Relaxed point defects in HfO2 (Pca21)

Each is one defect in a periodic cell, named by the atoms that it adds and removes. Nearby atoms may have rearranged, and its site needn't be the most stable one. Unless it was free, the lattice is the bulk crystal's, which may come from another functional.

Ti in place of one Hf atom (Hf31O64Ti, charge -2, atomic moments summing to 1.7 μB), loosely relaxed in HSE06:
96
Lattice="10.4936 0 0 5.2468 -10.0611 0 5.2468 0 -10.1195" pbc="T T T"
Ti 10.7 -8.892 -10.061
Hf 15.901 -8.885 -10.117
Hf 13.274 -6.216 -10.115
Hf 18.577 -6.227 -10.116
Hf 15.923 -3.865 -10.095
Hf 10.656 -3.839 -10.107
Hf 13.306 -1.157 -10.102
O 14.507 -9.877 -8.863
O 11.917 -5.206 -8.853
O 11.866 -0.204 -8.865
O 19.691 -9.904 -8.817
O 17.158 -5.223 -8.843
O 14.54 -4.853 -8.845
O 9.293 -4.849 -8.848
O 6.659 -0.266 -8.778
O 16.451 -7.895 -8.313
O 8.577 -7.202 -8.296
O 13.842 -7.222 -8.329
O 5.943 -2.872 -8.295
O 11.203 -2.856 -8.302
O 8.587 -2.199 -8.308
O 13.833 -2.21 -8.313
O 11.247 -7.856 -8.205
Hf 12.903 -8.888 -7.588
Hf 18.2 -8.912 -7.612
Hf 10.321 -6.219 -7.575
Hf 15.569 -6.213 -7.591
Hf 7.688 -3.86 -7.58
Hf 12.943 -3.862 -7.577
Hf 10.298 -1.173 -7.596
Hf 5.067 -1.143 -7.606
O 9.076 -9.873 -6.307
O 14.322 -9.889 -6.333
O 6.44 -5.215 -6.316
O 11.694 -5.212 -6.313
O 14.32 -4.852 -6.318
O 9.063 -4.845 -6.308
O 6.44 -0.182 -6.288
O 11.707 -0.192 -6.342
O 7.173 -7.883 -5.803
O 9.798 -7.2 -5.766
O 15.034 -7.213 -5.801
O 12.415 -2.855 -5.773
O 7.165 -2.849 -5.781
O 4.537 -2.183 -5.777
O 9.793 -2.18 -5.788
O 12.43 -7.894 -5.741
Hf 15.93 -8.889 -5.074
Hf 10.674 -8.88 -5.035
Hf 8.047 -6.214 -5.041
Hf 13.305 -6.209 -5.04
Hf 5.428 -3.854 -5.04
Hf 10.671 -3.85 -5.039
Hf 8.055 -1.172 -5.046
Hf 13.304 -1.172 -5.045
O 9.306 -9.896 -3.793
O 14.554 -9.872 -3.811
O 6.706 -5.18 -3.795
O 11.927 -5.207 -3.79
O 9.314 -4.852 -3.784
O 14.554 -4.858 -3.783
O 6.687 -0.178 -3.776
O 11.908 -0.167 -3.818
O 5.966 -7.851 -3.318
O 8.601 -7.222 -3.273
O 13.822 -7.214 -3.264
O 5.956 -2.834 -3.254
O 8.591 -2.19 -3.275
O 11.203 -7.884 -3.241
O 11.203 -2.844 -3.244
O 3.331 -2.179 -3.247
Hf 7.654 -8.874 -2.489
Hf 12.961 -8.893 -2.504
Hf 5.065 -6.239 -2.467
Hf 10.318 -6.211 -2.514
Hf 7.699 -3.84 -2.512
Hf 12.937 -3.849 -2.506
Hf 5.071 -1.163 -2.508
Hf 10.33 -1.141 -2.486
O 14.26 -9.969 -1.322
O 9.094 -9.845 -1.263
O 6.435 -5.17 -1.264
O 11.697 -5.217 -1.266
O 9.061 -4.855 -1.262
O 3.821 -4.798 -1.257
O 1.304 -0.276 -1.296
O 6.43 -0.172 -1.26
O 7.19 -7.803 -0.823
O 4.484 -7.149 -0.763
O 12.402 -7.897 -0.713
O 9.805 -7.188 -0.716
O 1.92 -2.878 -0.692
O 7.147 -2.833 -0.725
O 4.527 -2.157 -0.718
O 9.786 -2.206 -0.719
Hf 2.761 -1.14 0.001

Ti in place of one Hf atom (Hf31O64Ti, charge +1, atomic moments summing to 0.8 μB), relaxed in HSE06:
96
Lattice="10.4936 0 0 5.2468 -10.0611 0 5.2468 0 -10.1195" pbc="T T T"
Hf 15.914 -8.879 -10.096
Hf 18.518 -6.2 -10.059
Hf 13.332 -6.089 -10.067
Hf 10.671 -3.855 -10.099
Hf 15.934 -3.834 -10.111
Hf 8.036 -1.173 -10.097
Hf 13.281 -1.181 -10.111
Ti 10.646 -8.966 -10.022
O 14.55 -9.881 -8.856
O 19.843 -9.855 -8.902
O 6.67 -0.167 -8.861
O 11.928 -5.187 -8.827
O 17.182 -5.202 -8.849
O 9.313 -4.861 -8.843
O 14.554 -4.832 -8.842
O 11.938 -0.153 -8.849
O 11.181 -7.919 -8.364
O 16.454 -7.859 -8.323
O 8.583 -7.204 -8.307
O 13.82 -7.201 -8.326
O 5.973 -2.842 -8.317
O 11.213 -2.829 -8.331
O 8.585 -2.178 -8.321
O 13.832 -2.154 -8.305
Hf 12.934 -8.875 -7.584
Hf 18.189 -8.869 -7.567
Hf 10.332 -6.225 -7.571
Hf 15.561 -6.207 -7.554
Hf 7.708 -3.846 -7.558
Hf 5.086 -1.172 -7.584
Hf 10.319 -1.169 -7.573
Hf 12.936 -3.825 -7.548
O 9.072 -9.885 -6.344
O 14.313 -9.876 -6.326
O 6.441 -5.207 -6.317
O 11.685 -5.202 -6.308
O 9.068 -4.862 -6.315
O 14.307 -4.852 -6.311
O 6.452 -0.178 -6.324
O 11.692 -0.178 -6.317
O 7.147 -7.882 -5.792
O 12.388 -7.864 -5.809
O 9.772 -7.223 -5.792
O 15.018 -7.215 -5.785
O 7.155 -2.851 -5.778
O 12.39 -2.844 -5.782
O 4.532 -2.183 -5.796
O 9.774 -2.187 -5.796
Hf 15.9 -8.893 -5.054
Hf 13.295 -1.184 -5.062
Hf 10.672 -8.887 -5.049
Hf 8.043 -6.213 -5.046
Hf 13.283 -6.205 -5.036
Hf 5.414 -3.852 -5.046
Hf 10.657 -3.852 -5.03
Hf 8.045 -1.172 -5.047
O 9.275 -9.882 -3.8
O 14.537 -9.882 -3.793
O 6.659 -5.218 -3.784
O 11.915 -5.215 -3.779
O 9.285 -4.866 -3.785
O 14.543 -4.857 -3.782
O 6.662 -0.184 -3.791
O 11.909 -0.206 -3.786
O 5.988 -7.881 -3.28
O 11.209 -7.875 -3.262
O 8.581 -7.228 -3.258
O 5.958 -2.851 -3.252
O 3.335 -2.194 -3.269
O 8.588 -2.187 -3.262
O 13.853 -7.222 -3.239
O 11.204 -2.858 -3.236
Hf 7.689 -8.921 -2.582
Hf 12.945 -8.895 -2.515
Hf 5.101 -6.217 -2.541
Hf 10.315 -6.212 -2.518
Hf 12.942 -3.866 -2.514
Hf 7.696 -3.849 -2.527
Hf 5.06 -1.186 -2.52
Hf 10.303 -1.164 -2.492
O 9.008 -9.872 -1.258
O 14.262 -9.927 -1.272
O 9.092 -4.817 -1.255
O 6.402 -0.166 -1.256
O 6.47 -5.237 -1.244
O 11.689 -5.217 -1.246
O 3.836 -4.953 -1.248
O 1.129 -0.087 -1.217
O 12.431 -7.863 -0.722
O 7.11 -7.834 -0.699
O 4.739 -7.403 -0.706
O 9.717 -7.229 -0.727
O 7.155 -2.854 -0.734
O 1.916 -2.839 -0.74
O 4.52 -2.2 -0.741
O 9.783 -2.179 -0.712
